Relaxed surfaces of BGa2As3 (Cmc21)

Miller indices refer to the conventional cell with roughly a = 11.4 Å, b = 6.5 Å, c = 6.2 Å. A slab's termination, or an adsorbate's site, needn't be the most stable one. Unless it was free, the lattice is the bulk crystal's, which may come from another functional.

A (110) slab (12 As, 4 B and 8 Ga atoms), relaxed in r2SCAN:
24
Lattice="6.2147 0 0 0 6.5568 0 0 0 23.7513" pbc="T T F"
As 4.195 3.69 6.894
As 0.611 5.86 6.901
Ga 2.914 5.61 7.527
B 6.037 4.13 7.552
As 0.729 2.829 8.79
Ga 0.031 0.479 8.992
Ga 3.167 2.827 8.95
As 3.823 0.481 9.288
Ga 0.05 3.878 10.925
As 3.835 4.091 10.96
B 3.178 6.078 11.043
As 1.024 6.122 11.072
As 4.131 0.435 12.679
B 0.07 0.479 12.708
As 0.727 2.466 12.791
Ga 3.157 2.679 12.826
As 0.715 6.076 14.463
Ga 0.06 3.73 14.801
Ga 3.138 6.078 14.76
As 3.836 3.728 14.961
Ga 6.021 0.947 16.225
B 2.929 2.427 16.199
As 3.718 0.697 16.851
As 1.088 2.867 16.857

A (310) slab (24 As, 8 B and 16 Ga atoms), relaxed in r2SCAN:
48
Lattice="6.2147 0 0 0 11.3517 0 0 0 25.3852" pbc="T T F"
As 0.556 0.889 6.716
As 0.566 8.258 7.094
As 1.054 4.912 7.326
Ga 2.726 1.02 7.571
Ga 2.836 8.419 7.713
B 2.963 4.829 7.835
Ga 0.118 2.822 8.177
As 3.866 3.062 8.199
As 4.15 6.435 8.195
B 0.114 6.551 8.251
Ga 0.119 10.379 8.279
As 3.86 10.456 8.572
As 0.695 6.604 10.251
Ga 3.118 6.664 10.477
As 0.708 2.602 10.581
Ga 3.141 2.791 10.583
B 3.169 10.507 10.578
As 1.018 10.589 10.595
As 4.142 0.766 11.511
B 0.08 0.857 11.541
Ga 0.039 8.56 11.541
As 3.823 8.763 11.509
Ga 0.049 4.706 11.636
As 3.832 4.768 11.85
As 0.725 0.915 13.535
Ga 3.156 0.977 13.75
B 3.188 4.826 13.844
Ga 3.146 8.475 13.845
As 1.034 4.917 13.874
As 0.715 8.272 13.876
Ga 0.034 2.892 14.802
As 3.815 3.082 14.805
As 4.126 6.446 14.79
B 0.062 6.528 14.807
Ga 0.01 10.371 14.908
As 3.803 10.431 15.134
As 0.753 6.579 16.813
Ga 3.226 6.656 17.106
B 3.221 10.484 17.134
As 0.758 2.621 17.186
Ga 3.225 2.861 17.208
As 1.043 10.6 17.19
B 6.07 0.855 17.551
Ga 5.944 8.616 17.672
Ga 5.833 4.663 17.814
As 4.161 0.771 18.059
As 3.673 8.777 18.292
As 3.663 4.795 18.67

A (100) slab (12 As, 4 B and 8 Ga atoms), relaxed in r2SCAN with the first 8 atoms held:
24
Lattice="6.2147 0 0 0 6.5524 0 0 0 23.6096" pbc="T T F"
Ga 6.212 1.091 10.82
Ga 3.105 5.462 10.82
As 3.782 1.257 10.96
As 0.674 5.296 10.96
B 3.139 2.297 12.65
As 0.987 2.387 12.65
As 4.094 4.165 12.65
B 0.031 4.255 12.65
As 4.132 0.871 6.92
As 1.025 5.681 6.92
B 6.075 0.661 7.487
B 2.968 5.892 7.487
As 0.667 2.072 8.663
As 3.775 4.48 8.663
Ga 3.086 2.127 8.751
Ga 6.194 4.425 8.751
As 3.786 1.24 14.35
As 0.678 5.313 14.35
Ga 0.027 1.138 14.559
Ga 3.134 5.415 14.559
Ga 2.787 2.557 16.156
Ga 5.894 3.996 16.156
As 0.603 1.887 16.847
As 3.711 4.666 16.847

A (010) slab (24 As, 8 B and 16 Ga atoms), relaxed in r2SCAN:
48
Lattice="6.2147 0 0 0 11.3592 0 0 0 25.2666" pbc="T T F"
As 4.154 0 6.894
As 3.651 4.024 7.089
As 3.651 7.335 7.089
B 5.973 0 7.631
Ga 5.933 3.789 7.618
Ga 5.933 7.57 7.618
As 0.769 1.676 8.099
As 0.769 9.684 8.099
Ga 3.241 1.86 8.185
Ga 3.241 9.499 8.185
B 3.206 5.68 8.318
As 1.021 5.68 8.461
As 4.103 5.68 10.22
B 0.039 5.68 10.353
Ga 0.041 1.843 10.492
Ga 0.041 9.516 10.492
As 3.827 1.695 10.586
As 3.827 9.664 10.586
As 0.713 4.002 11.397
As 0.713 7.357 11.397
Ga 3.147 3.846 11.519
Ga 3.147 7.513 11.519
B 3.201 0 11.633
As 1.05 0 11.752
As 4.157 0 13.514
B 0.094 0 13.633
Ga 0.04 3.846 13.748
Ga 0.04 7.513 13.748
As 3.82 4.002 13.87
As 3.82 7.357 13.87
As 0.719 1.695 14.681
As 0.719 9.664 14.681
Ga 3.149 1.843 14.774
Ga 3.149 9.516 14.774
B 3.146 5.68 14.913
As 0.996 5.68 15.046
As 4.128 5.68 16.805
B 0.098 5.68 16.949
Ga 0.133 1.86 17.082
Ga 0.133 9.499 17.082
As 3.877 1.676 17.168
As 3.877 9.684 17.168
B 2.866 0 17.636
Ga 2.826 3.789 17.649
Ga 2.826 7.57 17.649
As 0.543 4.024 18.178
As 0.543 7.335 18.178
As 1.047 0 18.372
